Relaxed structures from a DFT study of N on O's site in amorphous InGaZnO4 of low density (5.24 g/cm³)

They can include metastable forms and reference structures, such as a clean host or a free molecule. Learned potentials proposed many of the starting structures, and made any amorphous part.

A periodic cell (24 Ga, 24 In, 1 N, 95 O and 24 Zn atoms, charge +1), relaxed in r2SCAN:
168
Lattice="13.3354 0 0 0 13.3354 0 0 0 13.3354" pbc="T T T"
Zn 0.337 3.135 0.094
Ga 11.143 1.098 0.197
O 9.363 1.744 0.247
O 6.128 8.816 0.242
In 12.864 9.809 0.316
Ga 8.929 3.504 0.474
O 12.967 5.005 0.489
In 1.119 6.549 0.522
O 3.166 6.834 0.545
O 4.432 11.298 0.489
O 6.641 0.469 0.573
O 4.607 3.28 0.56
Ga 5.636 4.816 0.713
Zn 7.367 7.375 0.816
O 10.867 9.811 0.854
Zn 4.918 13.038 0.903
O 7.203 3.806 1.148
Zn 6.022 2.182 1.247
O 1.79 2.727 1.344
O 10.424 5.666 1.316
Ga 2.071 0.922 1.362
O 0.169 8.154 1.496
O 8.652 12.198 1.488
O 12.23 2.71 1.706
O 11.401 0.131 1.796
In 5.51 10.03 1.782
In 10.601 11.538 1.901
N 9.811 4.354 1.961
O 3.711 0.554 2.114
Ga 11.75 4.474 2.072
In 3.351 3.737 2.215
O 4.881 5.289 2.344
O 3.858 8.947 2.403
O 12.929 10.712 2.419
O 7.698 6.62 2.493
O 0.751 0.33 2.571
O 1.983 5.515 2.573
Ga 12.501 1.257 2.749
In 3.664 6.907 2.691
In 7.448 13.292 2.719
Zn 8.072 4.744 2.865
O 5.851 11.855 2.983
O 6.213 1.549 3.117
Ga 13.212 8.952 3.141
O 2.428 11.472 3.151
Ga 0.681 11.947 3.264
O 6.735 9.196 3.359
O 12.387 5.011 3.724
Ga 2.924 9.776 3.727
In 4.046 12.677 3.918
Ga 0.944 4.981 3.955
Ga 7.548 7.657 3.97
O 10.36 11.266 3.96
O 4.059 3.168 4.19
O 1.378 8.953 4.206
O 1.037 3.182 4.278
O 11.96 8.334 4.291
O 7.123 4.002 4.422
O 11.947 1.423 4.499
Ga 5.84 2.694 4.493
O 8.189 0.199 4.741
O 3.553 7.318 4.796
Zn 10.522 9.526 4.817
In 6.46 10.657 4.794
O 9.041 8.218 4.934
O 4.163 10.516 4.869
Zn 12.521 3.167 5.041
Zn 12.243 6.57 5.035
O 0.105 12.141 5.009
Ga 9.491 12.286 5.211
O 2.898 0.347 5.294
In 2.577 2.346 5.372
O 6.715 6.688 5.354
O 0.83 5.959 5.518
Ga 12.328 0.108 5.734
Zn 1.841 7.681 5.687
O 8.246 11.102 5.821
O 5.599 12.364 5.83
Ga 7.339 4.999 5.946
O 9.161 5.338 6.061
Ga 6.924 0.255 6.194
O 5.948 1.865 6.191
In 4.996 7.671 6.234
Zn 1.572 12.639 6.24
Ga 9.447 7.126 6.349
O 10.76 12.814 6.457
O 6.235 9.442 6.57
O 12.329 3.96 6.691
O 11.257 6.833 6.716
O 10.512 9.719 6.929
In 4.413 10.778 6.955
O 0.202 0.525 7.061
Zn 10.697 4.736 7.109
O 1.835 2.98 7.165
Zn 0.727 4.69 7.152
O 0.905 8.25 7.278
In 8.278 9.752 7.365
O 3.651 8.859 7.458
O 7.05 4.162 7.557
O 2.501 11.679 7.597
In 12.162 8.532 7.664
Zn 11.212 11.423 7.747
O 5.266 6.329 7.793
O 8.528 7.738 7.83
O 7.657 0.08 7.88
Zn 1.488 10.04 8.026
Ga 0.845 1.801 8.2
In 5.784 2.376 8.324
O 12.878 10.517 8.281
O 10.001 3.833 8.688
In 6.898 6.955 8.844
O 1.338 5.241 8.874
Ga 8.206 4.099 9.04
Zn 4.028 5.406 9.01
O 4.758 11.054 9.003
O 8.044 10.753 9.147
O 5.131 0.503 9.153
O 4.321 3.558 9.23
In 1.433 7.279 9.232
In 8.845 1.006 9.286
In 3.322 12.78 9.28
O 13.039 2.616 9.352
O 12.637 7.55 9.443
O 2.055 1.133 9.514
O 7.48 2.508 9.613
In 4.152 8.866 9.566
In 6.471 12.193 9.554
O 10.833 11.877 9.656
Ga 11.318 3.135 9.838
O 1.956 9.32 9.795
O 3.389 6.91 9.92
O 7.769 5.558 10.02
O 10.606 1.471 10.122
O 6.177 8.404 10.085
Zn 2.935 2.851 10.242
Zn 12.72 10.974 10.154
Zn 0.472 4.295 10.313
Ga 9.271 11.338 10.423
O 8.225 12.947 10.779
O 11.951 4.501 10.901
Zn 11.569 0.005 10.98
O 0.126 12.64 10.959
Ga 12.505 7.973 11.189
O 3.11 11.963 11.201
Zn 0.743 1.361 11.339
O 1.561 3.193 11.508
O 6.122 11.21 11.462
O 12.32 9.765 11.566
In 7.127 9.332 11.694
Zn 1.96 9.095 11.764
O 3.94 9.143 11.761
Zn 7.898 5.896 11.895
O 0.832 7.471 11.926
O 8.98 10.306 11.863
Ga 4.411 10.928 12.046
O 11.166 7.378 12.232
Ga 1.509 12.141 12.15
O 9.204 4.505 12.303
O 12.464 1.816 12.466
O 8.356 7.712 12.507
In 11.105 5.385 12.575
O 10.555 12.891 12.582
Zn 4.59 7.59 12.84
Zn 9.981 8.846 12.762
O 6.089 6.135 12.9
In 8.463 13.189 12.926
O 1.726 0.397 12.986
O 1.344 10.53 12.967

A periodic cell (24 Ga, 24 In, 1 N, 95 O and 24 Zn atoms, charge +1), relaxed in HSE06:
168
Lattice="13.3354 0 0 0 13.3354 0 0 0 13.3354" pbc="T T T"
Zn 0.328 3.133 0.126
Ga 11.132 1.094 0.19
O 9.366 1.767 0.24
O 6.123 8.822 0.256
In 12.865 9.814 0.325
Ga 8.928 3.522 0.48
O 12.966 5.01 0.496
In 1.105 6.558 0.527
O 4.46 11.281 0.483
O 6.627 0.479 0.564
O 4.608 3.289 0.581
O 3.137 6.857 0.58
Ga 5.634 4.82 0.729
Zn 7.364 7.377 0.822
O 10.867 9.848 0.829
Zn 4.911 13.03 0.89
Zn 6.035 2.194 1.25
O 7.206 3.819 1.153
O 10.426 5.655 1.312
Ga 2.075 0.916 1.366
O 1.807 2.719 1.352
O 0.148 8.152 1.487
O 8.639 12.24 1.486
O 12.234 2.71 1.727
O 11.391 0.12 1.778
In 5.514 10.028 1.796
N 9.82 4.381 1.947
In 10.565 11.544 1.891
O 3.709 0.53 2.114
Ga 11.753 4.473 2.074
In 3.352 3.744 2.223
O 4.864 5.3 2.343
O 3.891 8.935 2.44
O 12.948 10.697 2.419
O 0.739 0.311 2.545
O 7.703 6.636 2.505
O 1.992 5.501 2.595
Ga 12.491 1.236 2.737
In 3.651 6.903 2.716
In 7.428 13.293 2.73
Zn 8.08 4.758 2.873
O 5.844 11.858 2.995
O 6.231 1.564 3.118
Ga 13.221 8.945 3.136
O 2.431 11.463 3.154
Ga 0.686 11.938 3.258
O 6.753 9.221 3.367
O 12.393 5.01 3.717
Ga 2.933 9.776 3.734
O 10.348 11.262 3.939
In 4.035 12.667 3.914
Ga 0.942 4.974 3.965
Ga 7.554 7.673 3.975
O 4.062 3.159 4.188
O 1.399 8.925 4.178
O 1.043 3.183 4.296
O 11.974 8.333 4.285
O 7.121 4.011 4.434
O 11.955 1.401 4.488
Ga 5.846 2.697 4.499
O 8.186 0.188 4.738
O 3.57 7.305 4.819
Zn 10.532 9.522 4.808
In 6.455 10.664 4.804
O 9.052 8.215 4.932
O 4.154 10.532 4.882
Zn 12.51 3.156 5.018
Zn 12.242 6.568 5.039
O 0.126 12.143 5.001
Ga 9.495 12.282 5.198
O 2.908 0.359 5.278
O 6.719 6.698 5.349
In 2.584 2.35 5.372
O 0.827 5.957 5.516
Ga 12.34 0.096 5.727
Zn 1.841 7.673 5.681
O 8.252 11.1 5.807
O 5.612 12.353 5.848
Ga 7.333 5.01 5.955
O 9.146 5.364 6.088
Ga 6.926 0.254 6.195
O 5.942 1.855 6.189
In 5.014 7.669 6.242
Zn 1.591 12.651 6.239
Ga 9.454 7.147 6.359
O 10.774 12.793 6.434
O 6.244 9.445 6.56
O 12.302 3.969 6.653
O 11.257 6.851 6.72
O 10.521 9.718 6.929
In 4.418 10.765 6.963
O 0.206 0.519 7.054
Zn 0.703 4.665 7.148
Zn 10.681 4.733 7.115
O 1.83 2.962 7.158
O 0.906 8.268 7.27
In 8.283 9.777 7.355
O 7.055 4.128 7.542
O 3.69 8.848 7.468
O 2.51 11.676 7.598
In 12.166 8.537 7.67
O 5.341 6.34 7.792
O 8.538 7.779 7.83
Zn 11.209 11.422 7.756
O 7.648 0.126 7.887
Zn 1.473 10.054 8.05
Ga 0.843 1.787 8.2
In 5.796 2.354 8.321
O 12.868 10.511 8.304
O 9.987 3.85 8.703
O 1.276 5.249 8.867
In 6.934 7.006 8.861
Ga 8.189 4.108 9.033
Zn 4.106 5.4 8.991
O 4.756 11.056 8.998
O 8.044 10.804 9.111
O 5.131 0.494 9.166
O 4.337 3.543 9.208
In 1.441 7.27 9.19
In 8.812 1.02 9.315
O 13.021 2.62 9.318
In 3.329 12.769 9.28
O 12.656 7.569 9.44
O 2.062 1.114 9.495
O 7.466 2.525 9.627
In 4.15 8.848 9.569
In 6.457 12.187 9.562
O 10.822 11.869 9.668
Ga 11.309 3.132 9.827
O 1.97 9.292 9.788
O 3.391 6.892 9.862
O 7.757 5.57 10.007
O 10.593 1.47 10.094
O 6.177 8.422 10.095
Zn 2.95 2.824 10.221
Zn 12.687 10.973 10.178
Zn 0.46 4.278 10.312
Ga 9.249 11.35 10.419
O 8.204 12.953 10.793
O 11.939 4.465 10.926
Zn 11.556 0.013 10.971
O 0.118 12.64 10.977
Ga 12.517 7.961 11.188
O 3.11 11.95 11.197
Zn 0.763 1.355 11.377
O 1.573 3.177 11.482
O 6.114 11.19 11.452
O 12.331 9.745 11.584
In 7.117 9.326 11.717
Zn 1.951 9.085 11.758
O 3.935 9.129 11.759
O 8.972 10.27 11.816
Zn 7.887 5.902 11.887
O 0.827 7.462 11.943
Ga 4.408 10.911 12.043
Ga 1.511 12.135 12.147
O 11.157 7.362 12.195
O 9.2 4.524 12.316
O 12.473 1.803 12.49
O 8.345 7.714 12.516
In 11.099 5.386 12.571
O 10.519 12.914 12.565
Zn 9.991 8.843 12.739
O 6.078 6.135 12.915
Zn 4.575 7.593 12.874
In 8.448 13.236 12.933
O 1.753 0.381 12.99
O 1.333 10.527 12.959

A periodic cell (24 Ga, 24 In, 96 O and 24 Zn atoms), relaxed in r2SCAN:
168
Lattice="13.3354 0 0 0 13.3354 0 0 0 13.3354" pbc="T T T"
O 6.081 8.709 0.234
Ga 11.14 1.159 0.325
O 4.574 3.402 0.313
O 3.244 6.249 0.33
In 12.943 9.911 0.315
O 9.36 1.81 0.365
Zn 13.203 3.428 0.396
In 1.064 6.607 0.518
O 4.38 11.167 0.479
O 6.565 0.592 0.687
Ga 8.754 3.483 0.807
Ga 5.628 4.82 0.787
Zn 7.34 7.299 0.839
Zn 4.972 12.877 0.771
O 12.031 5.125 0.913
O 10.942 9.829 0.883
O 1.659 2.892 1.094
Ga 2.086 1.14 1.23
O 7 3.635 1.401
O 0.221 8.243 1.442
Zn 5.434 2.132 1.517
O 8.606 12.288 1.476
O 11.502 0.071 1.831
O 3.788 0.693 1.825
In 5.46 9.904 1.796
In 10.53 11.579 1.813
O 12.019 2.654 1.9
O 3.82 8.714 2.342
O 9.472 4.091 2.398
Ga 11.257 4.332 2.379
O 5.422 5.687 2.37
O 8.114 6.652 2.427
O 13.214 10.74 2.403
O 0.902 0.369 2.493
O 1.658 5.902 2.557
In 7.358 0.03 2.706
Ga 12.595 1.188 2.815
In 3.661 6.593 2.8
O 5.819 11.827 2.93
Zn 7.527 4.867 3.023
Ga 0.049 8.979 3.128
O 6.955 9.255 3.209
Ga 0.957 11.981 3.238
O 5.846 1.394 3.391
O 2.745 11.521 3.397
Ga 3.087 9.703 3.725
In 4.246 13.083 3.83
O 12.194 4.905 3.878
Ga 0.841 4.961 3.856
Ga 7.75 7.706 3.856
O 10.35 11.238 3.885
O 12.082 8.35 4.23
O 1.508 8.971 4.244
O 0.985 3.191 4.257
O 12.038 1.375 4.548
O 8.245 0.238 4.635
O 7.091 3.993 4.675
In 6.534 10.59 4.726
Ga 5.822 2.68 4.795
O 4.236 3.524 4.83
Zn 10.673 9.541 4.77
O 3.546 6.974 4.872
O 4.473 9.805 4.916
O 0.275 12.169 4.945
Zn 12.255 6.587 5.021
O 9.135 8.308 4.955
Zn 12.529 3.156 5.132
O 6.787 6.756 5.119
Ga 9.568 12.336 5.107
O 2.933 0.551 5.195
In 2.598 2.577 5.432
O 0.754 5.867 5.517
Zn 1.861 7.545 5.634
Ga 12.437 0.036 5.726
O 5.55 12.248 5.719
O 8.191 11.387 5.905
In 5.114 7.718 6.023
Ga 7.155 5.122 6.161
Zn 1.75 12.726 6.172
Ga 7.048 13.327 6.183
O 6.085 1.584 6.273
O 9.013 5.468 6.328
Ga 9.501 7.216 6.388
O 10.826 12.788 6.391
O 6.462 9.442 6.584
O 11.303 6.88 6.695
O 12.205 3.817 6.839
O 10.596 9.814 6.864
In 4.525 10.64 6.901
O 0.234 0.375 7.123
Zn 10.573 4.661 7.095
O 1.666 2.979 7.229
Zn 0.575 4.672 7.242
O 0.963 8.253 7.215
O 3.867 8.702 7.443
In 8.405 9.894 7.357
O 2.62 11.581 7.446
O 5.819 6.198 7.47
O 7.192 3.893 7.59
In 12.21 8.559 7.648
Zn 11.275 11.479 7.766
O 8.754 7.915 7.925
O 7.676 0.042 7.957
Zn 1.513 10.042 7.969
Ga 0.809 1.689 8.242
In 6.01 2.162 8.303
O 12.929 10.534 8.298
O 10.047 3.722 8.733
Zn 4.428 5.349 8.65
O 4.492 3.496 8.815
In 7.15 7.041 8.843
O 1.087 5.237 8.985
O 4.841 10.959 8.965
Ga 8.255 4 9.096
In 1.514 7.227 9.115
O 8.102 10.731 9.22
In 3.42 12.644 9.198
O 5.199 0.42 9.276
In 8.92 0.938 9.347
O 2.214 0.983 9.261
O 12.718 7.654 9.44
O 3.554 6.733 9.55
In 4.246 8.755 9.533
O 13.184 2.402 9.631
In 6.515 12.127 9.628
Zn 3.089 2.682 9.683
O 2.091 9.242 9.686
O 10.834 11.893 9.678
O 7.568 2.426 9.779
Ga 11.438 3.063 9.813
O 7.903 5.539 10.011
O 6.241 8.308 10.135
O 10.674 1.429 10.167
Zn 12.706 10.999 10.169
Ga 9.315 11.322 10.511
Zn 0.596 4.468 10.683
O 11.933 4.454 10.885
O 0.124 12.662 10.932
O 8.241 12.919 10.872
Zn 11.626 0.02 11.085
O 3.148 11.877 11.145
O 2.101 3.123 11.231
Ga 12.539 8.02 11.19
Zn 0.743 1.624 11.46
O 6.114 11.114 11.505
O 12.27 9.809 11.59
O 3.934 8.997 11.742
Zn 1.954 9.22 11.653
In 7.171 9.274 11.755
Zn 7.853 5.879 11.895
O 9.015 10.274 11.929
O 0.859 7.664 11.967
Ga 4.39 10.792 12.029
Ga 1.552 12.248 12.058
O 11.177 7.347 12.172
In 11.007 5.347 12.472
O 8.398 7.689 12.546
O 12.447 1.926 12.6
O 9.093 4.621 12.73
O 0.829 4.905 12.674
O 10.546 12.966 12.667
Zn 10.047 8.826 12.787
O 1.787 0.518 12.855
O 6.135 6.05 12.867
Zn 4.583 7.44 12.864
O 1.386 10.638 12.89
In 8.43 0.003 12.97
In 2.736 4.07 13.05

A periodic cell (24 Ga, 24 In, 1 N, 95 O and 24 Zn atoms, net moment 1 μB), relaxed in r2SCAN:
168
Lattice="13.3354 0 0 0 13.3354 0 0 0 13.3354" pbc="T T T"
Ga 11.076 1.218 0.129
O 13.2 5.072 0.114
O 6.188 8.935 0.147
In 12.865 9.655 0.245
O 9.309 1.8 0.353
O 6.694 0.484 0.528
O 4.587 3.291 0.492
Ga 8.963 3.597 0.547
Zn 7.343 7.352 0.542
O 4.427 11.297 0.527
Ga 5.561 4.879 0.57
In 1.085 6.63 0.584
O 3.102 6.936 0.625
Zn 4.998 13.039 0.85
Zn 0.13 3.374 0.878
O 10.895 9.899 0.855
O 7.162 3.907 0.985
Zn 6.074 2.235 1.13
Ga 1.998 0.874 1.304
O 1.771 2.673 1.49
O 8.794 12.307 1.497
O 0.096 8.168 1.609
O 11.502 0.211 1.658
In 5.587 10.037 1.763
O 3.673 0.515 1.963
In 10.731 11.602 1.976
O 12.137 2.88 2.241
In 3.386 3.736 2.185
N 9.53 4.309 2.242
O 4.903 5.271 2.292
O 7.673 6.723 2.338
O 12.908 10.757 2.423
O 4.01 8.892 2.472
O 0.763 0.313 2.622
O 1.988 5.404 2.639
In 7.506 0.029 2.68
In 3.654 6.854 2.739
Zn 7.713 4.829 2.827
Ga 12.481 1.212 2.865
O 5.896 11.921 2.946
O 6.235 1.617 3.035
O 2.456 11.412 3.023
Ga 11.151 4.194 3.165
Ga 13.181 9.027 3.21
O 12.396 5.57 3.34
O 6.862 9.317 3.314
Ga 0.731 11.914 3.267
Ga 2.964 9.748 3.691
In 4.04 12.654 3.785
Ga 0.729 4.945 3.895
Ga 7.561 7.705 3.876
O 10.409 11.341 4.012
O 3.988 3.103 4.146
O 1.43 8.902 4.147
O 0.767 3.182 4.435
O 6.911 4.083 4.428
Ga 5.772 2.666 4.471
O 11.988 8.525 4.463
O 12.005 1.047 4.61
O 8.183 0.199 4.738
O 3.522 7.236 4.838
O 4.162 10.565 4.829
In 6.494 10.713 4.781
O 10.956 3.71 4.893
O 9.044 8.18 4.888
Zn 10.421 9.58 4.874
Zn 12.135 6.649 4.951
O 2.913 0.347 5.148
O 0.263 11.883 5.062
O 6.594 6.763 5.21
In 2.458 2.325 5.276
Ga 9.491 12.326 5.261
Zn 12.476 2.732 5.522
O 0.699 5.869 5.53
Zn 1.771 7.58 5.618
O 8.298 11.06 5.827
O 5.623 12.368 5.845
Ga 12.41 13.087 5.809
Ga 7.191 5.108 5.921
O 8.977 5.439 6.027
Ga 6.919 0.278 6.198
O 5.967 1.888 6.173
Zn 1.722 12.613 6.19
In 4.978 7.683 6.255
Ga 9.414 7.158 6.391
O 6.212 9.481 6.534
O 10.782 12.682 6.543
Zn 10.513 4.393 6.627
O 11.218 6.774 6.666
In 4.423 10.759 6.929
O 0.299 0.415 7.032
O 10.415 9.597 6.987
O 1.837 2.878 7.135
Zn 0.744 4.591 7.076
O 0.9 8.278 7.196
O 12.356 3.573 7.307
In 8.19 9.76 7.428
O 3.659 8.854 7.472
O 6.953 4.314 7.574
In 12.146 8.428 7.609
O 2.538 11.633 7.582
O 7.75 0.073 7.825
O 8.395 7.744 7.819
Zn 11.117 11.264 7.801
O 5.222 6.422 7.891
Zn 1.39 10.104 8.002
Ga 1.008 1.612 8.233
In 5.795 2.463 8.288
O 9.879 3.558 8.306
O 12.788 10.38 8.338
O 1.595 5.291 8.662
Ga 8.27 4.165 8.924
Ga 11.638 3.068 9.045
Zn 3.857 5.44 8.982
In 6.886 6.871 8.987
O 4.829 11.062 8.978
O 5.201 0.553 9.097
In 8.914 1.198 9.132
In 1.48 7.346 9.08
O 4.371 3.63 9.184
O 7.986 10.715 9.263
In 3.44 12.693 9.27
O 2.358 1.057 9.354
O 12.74 7.542 9.435
In 6.512 12.314 9.532
O 10.844 1.438 9.594
O 13.32 2.235 9.606
O 7.488 2.61 9.562
In 4.162 8.87 9.568
O 1.967 9.38 9.733
O 10.794 11.777 9.655
O 8.18 5.648 9.987
O 3.325 6.961 10.006
Zn 3.077 2.707 10.144
Zn 0.714 4.269 10.067
O 6.173 8.431 10.106
O 12.115 4.47 10.197
Zn 12.504 10.748 10.255
Ga 9.204 11.509 10.424
Zn 11.661 0.068 10.641
O 8.242 13.145 10.671
O 0.003 12.441 10.766
Ga 12.311 7.745 11.18
O 3.072 12.08 11.262
O 1.818 3.377 11.36
O 6.034 11.357 11.441
Zn 0.592 1.923 11.646
Zn 9.145 6.269 11.574
In 7.098 9.509 11.628
O 11.766 9.504 11.58
Zn 1.893 9.197 11.671
O 3.87 9.22 11.763
O 11.052 6.694 11.895
Ga 1.353 12.275 11.989
O 8.799 10.788 12.05
Ga 4.349 10.995 12.074
In 11.614 4.653 12.175
O 0.563 7.842 12.197
O 10.617 13.184 12.315
O 9.558 4.508 12.437
O 8.523 7.973 12.351
Zn 9.968 9.278 12.65
O 12.289 2.444 12.743
Zn 4.51 7.678 12.848
O 1.148 10.642 12.8
O 1.355 0.516 12.937
O 5.922 6.306 12.899
In 8.516 13.147 12.872

A periodic cell (24 Ga, 24 In, 1 N, 95 O and 24 Zn atoms, net moment 1 μB), relaxed in HSE06:
168
Lattice="13.3354 0 0 0 13.3354 0 0 0 13.3354" pbc="T T T"
Ga 11.069 1.237 0.137
O 13.191 5.077 0.133
O 6.192 8.937 0.178
O 9.307 1.839 0.342
In 12.83 9.784 0.277
O 6.663 0.522 0.507
O 4.567 3.314 0.523
In 1.077 6.653 0.492
O 4.462 11.285 0.519
Ga 8.951 3.63 0.554
Ga 5.538 4.895 0.596
Zn 7.342 7.343 0.561
O 3.074 6.954 0.664
O 10.858 9.965 0.842
Zn 4.983 13.043 0.821
Zn 0.124 3.382 0.906
O 7.153 3.936 0.989
Zn 6.069 2.265 1.134
Ga 1.992 0.883 1.3
O 1.773 2.675 1.507
O 0.065 8.19 1.489
O 8.738 12.366 1.476
O 11.467 0.212 1.661
In 5.59 10.037 1.782
O 3.658 0.49 1.95
In 10.644 11.639 1.961
In 3.376 3.748 2.215
O 12.126 2.861 2.252
N 9.52 4.312 2.257
O 4.882 5.291 2.309
O 7.681 6.74 2.364
O 12.922 10.742 2.394
O 4.041 8.881 2.505
O 0.741 0.289 2.584
In 7.464 0.045 2.694
O 2.005 5.383 2.698
Zn 7.69 4.847 2.845
In 3.624 6.855 2.77
Ga 12.47 1.192 2.861
O 6.242 1.65 3.036
O 2.444 11.384 3.008
O 5.875 11.935 2.964
Ga 13.198 8.993 3.135
Ga 11.136 4.16 3.187
Ga 0.726 11.9 3.249
O 6.873 9.344 3.329
O 12.379 5.525 3.376
Ga 2.97 9.737 3.697
In 3.999 12.64 3.756
Ga 0.723 4.933 3.92
Ga 7.57 7.727 3.892
O 10.392 11.346 3.983
O 1.446 8.826 4.062
O 3.983 3.096 4.16
O 11.99 8.514 4.367
Ga 5.77 2.673 4.488
O 0.763 3.175 4.462
O 6.904 4.092 4.454
O 12.023 1.022 4.605
O 8.179 0.2 4.732
O 4.135 10.595 4.839
In 6.485 10.731 4.787
O 10.896 3.634 4.893
Zn 12.142 6.668 4.946
O 3.542 7.251 4.864
O 9.057 8.178 4.902
Zn 10.449 9.574 4.851
O 0.28 11.875 5.043
O 2.906 0.354 5.117
O 6.617 6.768 5.221
Ga 9.499 12.333 5.246
In 2.458 2.326 5.288
Zn 12.461 2.717 5.52
O 0.693 5.869 5.539
Zn 1.773 7.572 5.618
O 8.297 11.083 5.806
Ga 12.43 13.07 5.802
Ga 7.186 5.112 5.95
O 5.646 12.345 5.894
O 8.969 5.45 6.129
Ga 6.926 0.279 6.203
O 5.941 1.865 6.169
Zn 1.742 12.608 6.181
In 5.009 7.683 6.265
Ga 9.439 7.172 6.41
O 6.231 9.482 6.513
O 10.799 12.669 6.518
Zn 10.435 4.278 6.629
O 11.241 6.841 6.652
In 4.444 10.755 6.938
O 0.311 0.394 7.026
O 10.445 9.631 6.959
O 1.81 2.868 7.13
Zn 0.703 4.587 7.091
O 0.918 8.295 7.196
O 12.31 3.552 7.312
In 8.214 9.792 7.391
O 3.718 8.852 7.482
O 6.956 4.228 7.553
In 12.166 8.459 7.609
O 2.558 11.631 7.576
O 7.74 0.154 7.839
O 8.443 7.804 7.836
Zn 11.123 11.282 7.817
O 5.34 6.412 7.872
Zn 1.402 10.108 8.013
Ga 1.003 1.595 8.23
In 5.808 2.431 8.293
O 9.831 3.488 8.338
O 12.799 10.394 8.347
O 1.539 5.303 8.667
Ga 8.232 4.161 8.933
Zn 3.957 5.442 8.962
In 6.946 6.952 9
O 4.828 11.068 8.982
O 5.201 0.545 9.122
Ga 11.627 3.035 9.058
O 4.371 3.612 9.142
In 1.48 7.34 9.091
In 8.895 1.242 9.162
O 7.991 10.793 9.182
O 2.365 1.041 9.332
In 3.446 12.685 9.268
O 12.737 7.572 9.413
In 6.506 12.315 9.538
O 10.83 1.411 9.606
O 13.314 2.215 9.596
O 7.457 2.624 9.618
In 4.172 8.876 9.571
O 1.993 9.367 9.724
O 10.79 11.743 9.682
O 3.36 6.958 9.926
O 8.19 5.665 9.961
Zn 3.084 2.696 10.124
Zn 0.7 4.263 10.064
O 6.188 8.466 10.12
O 12.094 4.426 10.218
Zn 12.506 10.737 10.265
Ga 9.177 11.511 10.412
Zn 11.629 0.039 10.663
O 8.233 13.15 10.692
O 13.322 12.433 10.807
Ga 12.356 7.727 11.171
O 1.822 3.366 11.337
O 3.081 12.067 11.258
O 6.042 11.337 11.434
Zn 0.597 1.925 11.649
Zn 9.164 6.266 11.564
O 11.841 9.477 11.632
Zn 1.894 9.185 11.663
In 7.094 9.493 11.675
O 3.877 9.21 11.766
O 11.077 6.695 11.871
O 0.686 7.685 12.016
O 8.808 10.71 11.992
Ga 1.367 12.271 11.986
Ga 4.36 10.981 12.068
In 11.623 4.661 12.185
O 10.581 13.205 12.339
O 8.524 7.942 12.376
O 9.579 4.529 12.46
Zn 9.984 9.247 12.636
O 12.298 2.44 12.762
O 1.15 10.63 12.784
O 1.379 0.51 12.931
O 5.9 6.313 12.924
Zn 4.496 7.685 12.889
In 8.491 13.249 12.868
